Relaxed structures: Ge/Si0.59375Ge0.40625 on Si(110)

Each layer is strained to the substrate's lattice, and an alloy is one quasirandom cell.

A superlattice of the two layers (Ge90Si38), relaxed in r2SCAN:
128
Lattice="7.682 0 0 0 10.864 0 0 0 32.0337" pbc="T T T"
Ge 3.845 0.054 0.994
Ge 7.678 0.057 0.998
Ge 1.92 4.035 1.019
Ge 5.761 4.011 1.004
Ge 3.848 5.44 1.024
Ge 7.674 5.443 1.026
Ge 1.92 9.504 1.024
Ge 5.762 9.492 1.014
Ge 3.841 1.332 3.058
Ge 7.681 1.33 3.065
Ge 1.92 2.741 3.067
Ge 5.762 2.74 3.068
Ge 3.843 6.766 3.055
Ge 7.68 6.762 3.059
Ge 1.919 8.179 3.057
Ge 5.763 8.18 3.055
Ge 0.001 0.022 5.105
Ge 3.84 0.022 5.1
Ge 1.921 4.052 5.106
Ge 5.761 4.053 5.105
Ge 0 5.462 5.105
Ge 3.84 5.464 5.104
Ge 1.92 9.474 5.107
Ge 5.761 9.477 5.104
Ge 0 1.334 7.145
Ge 3.84 1.332 7.142
Ge 1.921 2.744 7.148
Ge 5.761 2.744 7.147
Ge 0 6.764 7.148
Ge 5.761 8.173 7.148
Ge 3.841 6.764 7.151
Ge 1.921 8.173 7.153
Ge 0 0.027 9.189
Ge 3.841 0.028 9.186
Ge 1.921 4.047 9.194
Ge 5.761 4.047 9.193
Ge 0 5.456 9.187
Ge 3.841 5.458 9.196
Ge 1.921 9.482 9.194
Ge 5.761 9.482 9.188
Ge 0 1.328 11.235
Ge 3.841 1.329 11.231
Ge 1.92 2.738 11.236
Ge 5.761 2.74 11.238
Ge 3.842 6.767 11.239
Ge 7.681 6.766 11.225
Ge 1.92 8.177 11.239
Ge 5.762 8.179 11.233
Ge 0.001 0.03 13.284
Ge 3.84 0.026 13.275
Ge 1.92 4.048 13.277
Ge 5.762 4.047 13.282
Ge 0.001 5.459 13.263
Ge 3.84 5.459 13.282
Ge 1.921 9.476 13.288
Ge 5.761 9.478 13.281
Ge 0.005 1.345 15.323
Ge 3.836 1.337 15.313
Ge 1.926 2.77 15.339
Ge 5.756 2.757 15.34
Ge 3.836 6.735 15.348
Ge 0.006 6.756 15.306
Ge 1.926 8.179 15.342
Ge 5.757 8.157 15.316
Ge 0.03 0.005 17.347
Ge 3.812 0.015 17.346
Si 1.952 4.064 17.343
Si 5.73 4.064 17.332
Si 3.842 5.424 17.345
Ge 7.68 5.401 17.318
Si 1.926 9.474 17.336
Ge 5.757 9.476 17.348
Si 5.755 2.712 19.243
Si 0.003 1.409 19.265
Si 3.839 1.384 19.298
Si 1.929 2.73 19.275
Ge 0.001 6.802 19.303
Si 3.839 6.77 19.277
Si 1.953 8.145 19.256
Si 5.727 8.139 19.309
Ge 7.651 0.045 21.218
Si 3.87 0.051 21.227
Ge 5.758 4.049 21.225
Si 1.925 4.07 21.2
Si 0.025 5.403 21.219
Si 3.818 5.421 21.199
Ge 1.954 9.528 21.199
Si 5.728 9.52 21.199
Si 3.862 1.351 23.178
Si 7.662 1.374 23.202
Ge 1.931 2.734 23.185
Si 5.751 2.711 23.217
Ge 0.005 6.749 23.168
Ge 3.837 6.719 23.195
Ge 1.93 8.175 23.212
Ge 5.752 8.167 23.159
Ge 0.026 0.033 25.174
Ge 3.817 0.039 25.172
Si 5.73 4.03 25.163
Si 1.952 4.051 25.186
Si 3.848 5.407 25.188
Ge 7.675 5.389 25.173
Si 1.926 9.494 25.185
Ge 5.758 9.483 25.192
Si 0.004 1.409 27.115
Si 3.839 1.384 27.145
Si 1.928 2.732 27.126
Si 5.755 2.711 27.094
Si 3.84 6.767 27.112
Si 1.953 8.147 27.095
Ge 0.001 6.798 27.155
Si 5.728 8.139 27.152
Si 1.925 4.075 29.048
Si 3.819 5.425 29.041
Ge 1.954 9.526 29.04
Si 5.729 9.519 29.042
Si 3.87 0.046 29.071
Ge 7.651 0.036 29.06
Ge 5.758 4.054 29.069
Si 0.023 5.405 29.081
Si 3.867 1.348 31.023
Si 7.657 1.366 31.041
Ge 1.926 2.709 31.011
Si 5.756 2.698 31.043
Ge 3.841 6.747 31.018
Ge 7.681 6.757 31.027
Ge 1.925 8.168 31.043
Ge 5.756 8.181 31.009
